Relaxed structures: Mg0.125Zn0.875O/Mg0.25Cd0.125Zn0.625O on GaN(0001)

Each layer is strained to the substrate's lattice, and an alloy is one quasirandom cell.

Bulk Mg0.25Cd0.125Zn0.625O, strained in its (0001) plane (2 Cd, 4 Mg, 16 O and 10 Zn atoms), relaxed in r2SCAN+rVV10:
32
Lattice="6.364 0 0 -3.182 5.5114 0 0 0 10.8422" pbc="T T T"
O 1.608 0.921 0.608
O 4.757 0.945 0.68
O -0.019 3.638 0.676
O 3.194 3.624 0.691
Mg 0.017 1.794 1.316
Zn -1.594 4.606 1.34
Zn 1.588 4.594 1.291
Mg 3.165 1.802 1.38
O 0.032 1.719 3.25
O 3.163 1.847 3.342
O 1.696 4.647 3.254
O -1.685 4.662 3.28
Zn 4.775 0.933 3.995
Mg 3.187 3.68 4.009
Zn 1.596 0.92 4.094
Cd 0.008 3.671 4.149
O 4.792 1.061 5.954
O 3.292 3.656 5.96
O 1.598 0.903 6.084
O -0.08 3.643 6.284
Zn 3.19 1.87 6.732
Zn 0.017 1.807 6.833
Mg -1.626 4.601 6.84
Cd 1.668 4.661 6.956
O 3.178 1.84 8.728
O -0.02 1.812 8.808
O -1.632 4.586 8.8
O 1.576 4.586 9.093
Zn 1.598 0.915 9.493
Zn -0.07 3.646 9.549
Zn 4.739 0.964 9.576
Zn 3.205 3.63 9.588

A superlattice of the two layers (3 Cd, 11 Mg, 48 O and 34 Zn atoms), relaxed in r2SCAN:
96
Lattice="6.364 0 0 -3.182 5.5114 0 0 0 32.1062" pbc="T T T"
O 3.172 3.679 0.549
O 1.57 0.918 0.594
O 4.783 0.921 0.573
O -0.007 3.655 0.855
Mg -0.009 1.791 1.337
Zn 3.181 1.836 1.262
Zn -1.639 4.606 1.342
Zn 1.621 4.617 1.338
O 3.181 1.836 3.241
O -0.003 1.831 3.282
O -1.597 4.593 3.301
O 1.591 4.594 3.298
Mg -0.002 3.667 3.933
Zn 1.587 0.923 3.97
Zn 4.773 0.922 3.973
Zn 3.179 3.669 3.97
O 1.591 0.921 5.933
O 4.771 0.921 5.935
O -0.001 3.672 5.893
O 3.181 3.671 5.933
Zn -0.001 1.847 6.622
Zn 3.181 1.836 6.626
Zn -1.583 4.588 6.611
Zn 1.581 4.588 6.611
O -0.001 1.839 8.587
O 3.182 1.836 8.588
O -1.588 4.591 8.576
O 1.587 4.591 8.576
Zn 1.592 0.914 9.273
Zn 4.771 0.914 9.273
Zn 0 3.678 9.282
Zn 3.181 3.677 9.265
O 1.578 0.921 11.235
O 4.785 0.92 11.235
O 0 3.656 11.245
O 3.181 3.676 11.228
Mg -0.001 1.829 11.911
Zn 3.182 1.829 11.901
Zn -1.588 4.595 11.916
Zn 1.587 4.595 11.919
O 3.185 1.838 13.863
O -0.002 1.86 13.863
O -1.579 4.586 13.879
O 1.58 4.589 13.883
Zn 1.582 0.92 14.545
Zn 4.783 0.921 14.556
Mg 0 3.679 14.558
Zn 3.183 3.68 14.554
O 1.603 0.928 16.5
O 4.767 0.93 16.516
O 0.005 3.647 16.511
O 3.185 3.64 16.516
Mg 0.008 1.807 17.161
Mg 3.179 1.813 17.195
Zn -1.587 4.598 17.167
Zn 1.595 4.594 17.172
O 0.028 1.721 19.092
O 1.709 4.643 19.128
O -1.674 4.654 19.117
O 3.175 1.853 19.165
Zn 4.775 0.936 19.836
Mg 3.207 3.676 19.846
Zn 1.606 0.921 19.902
Cd 0.013 3.666 19.995
O 4.797 1.062 21.801
O 3.318 3.656 21.799
O 1.609 0.904 21.909
O -0.064 3.639 22.136
Zn 3.194 1.871 22.572
Zn 0.028 1.8 22.668
Mg -1.602 4.61 22.665
Cd 1.689 4.657 22.784
O 3.172 1.834 24.572
O -1.631 4.591 24.632
O -0.019 1.809 24.652
O 1.573 4.583 24.929
Zn 1.595 0.914 25.342
Zn 4.737 0.961 25.405
Zn -0.072 3.645 25.383
Zn 3.205 3.629 25.409
O 1.598 0.931 27.306
O 4.748 0.947 27.357
O -0.026 3.638 27.359
O 3.189 3.62 27.361
Mg -0.001 1.799 27.994
Zn -1.605 4.606 28.001
Zn 1.586 4.594 27.953
Mg 3.165 1.807 28.057
O 0.006 1.722 29.93
O 1.695 4.646 29.919
O 3.175 1.856 30.024
O -1.7 4.653 29.95
Zn 1.594 0.921 30.728
Zn 4.766 0.917 30.691
Mg 3.175 3.688 30.686
Cd 0.003 3.684 30.805

A superlattice of the two layers (4 Cd, 9 Mg, 48 O and 35 Zn atoms), relaxed in r2SCAN:
96
Lattice="6.364 0 0 -3.182 5.5114 0 0 0 32.1062" pbc="T T T"
O -0.019 1.825 0.635
O 3.175 1.841 0.555
O -1.614 4.588 0.611
O 1.569 4.587 0.889
Zn 1.588 0.914 1.305
Mg -0.055 3.652 1.331
Zn 4.746 0.958 1.377
Zn 3.202 3.648 1.374
O 1.586 0.918 3.272
O 4.759 0.934 3.33
O -0.031 3.658 3.282
O 3.184 3.66 3.327
Zn 0.002 1.837 3.999
Zn 3.161 1.829 4.014
Zn -1.592 4.597 3.993
Zn 1.566 4.582 3.953
O -1.591 4.596 5.947
O 1.583 4.59 5.922
O 0.002 1.836 5.954
O 3.173 1.833 5.963
Zn 1.588 0.913 6.647
Zn 4.769 0.909 6.62
Zn 0 3.679 6.632
Zn 3.175 3.68 6.616
O 1.576 0.922 8.598
O 4.784 0.92 8.577
O -0.001 3.657 8.589
O 3.179 3.677 8.572
Mg -0.006 1.831 9.25
Zn 3.184 1.832 9.243
Zn -1.589 4.592 9.258
Zn 1.586 4.596 9.258
O 3.183 1.84 11.197
O -0.004 1.86 11.194
O -1.579 4.585 11.215
O 1.577 4.588 11.217
Zn 1.58 0.923 11.866
Zn 4.781 0.923 11.879
Mg 0 3.674 11.89
Zn 3.181 3.679 11.881
O 1.603 0.926 13.818
O 4.765 0.927 13.835
O 0.003 3.678 13.838
O 3.186 3.667 13.838
Zn 0.008 1.833 14.501
Zn 3.177 1.834 14.54
Zn -1.589 4.606 14.511
Zn 1.595 4.599 14.514
O 0.028 1.719 16.438
O -1.675 4.655 16.449
O 3.173 1.851 16.512
O 1.709 4.641 16.457
Zn 1.606 0.916 17.233
Zn 4.773 0.93 17.154
Mg 3.207 3.678 17.164
Cd 0.012 3.67 17.321
O 4.797 1.064 19.113
O 3.32 3.656 19.109
O 1.61 0.905 19.23
O -0.06 3.641 19.457
Zn 3.196 1.874 19.883
Zn 0.027 1.801 19.979
Mg -1.602 4.609 19.973
Cd 1.696 4.661 20.092
O 3.173 1.837 21.874
O -1.635 4.588 21.93
O -0.025 1.807 21.954
O 1.572 4.582 22.231
Zn 1.594 0.913 22.626
Zn 4.734 0.958 22.705
Zn -0.075 3.645 22.674
Zn 3.203 3.63 22.711
O 1.599 0.929 24.58
O -0.026 3.639 24.643
O 4.749 0.945 24.652
O 3.19 3.622 24.658
Zn 1.584 4.591 25.248
Mg 0.005 1.8 25.266
Mg 3.16 1.804 25.334
Zn -1.6 4.611 25.288
O 0.034 1.718 27.193
O 1.7 4.642 27.212
O -1.678 4.663 27.231
O 3.166 1.852 27.288
Zn 4.776 0.933 27.925
Mg 3.198 3.682 27.94
Zn 1.601 0.923 28.027
Cd 0.009 3.663 28.094
O 4.8 1.078 29.886
O 3.319 3.663 29.888
O 1.608 0.916 30.018
O -0.066 3.648 30.235
Zn 3.198 1.881 30.665
Zn 0.025 1.807 30.772
Mg -1.608 4.619 30.759
Cd 1.692 4.673 30.857
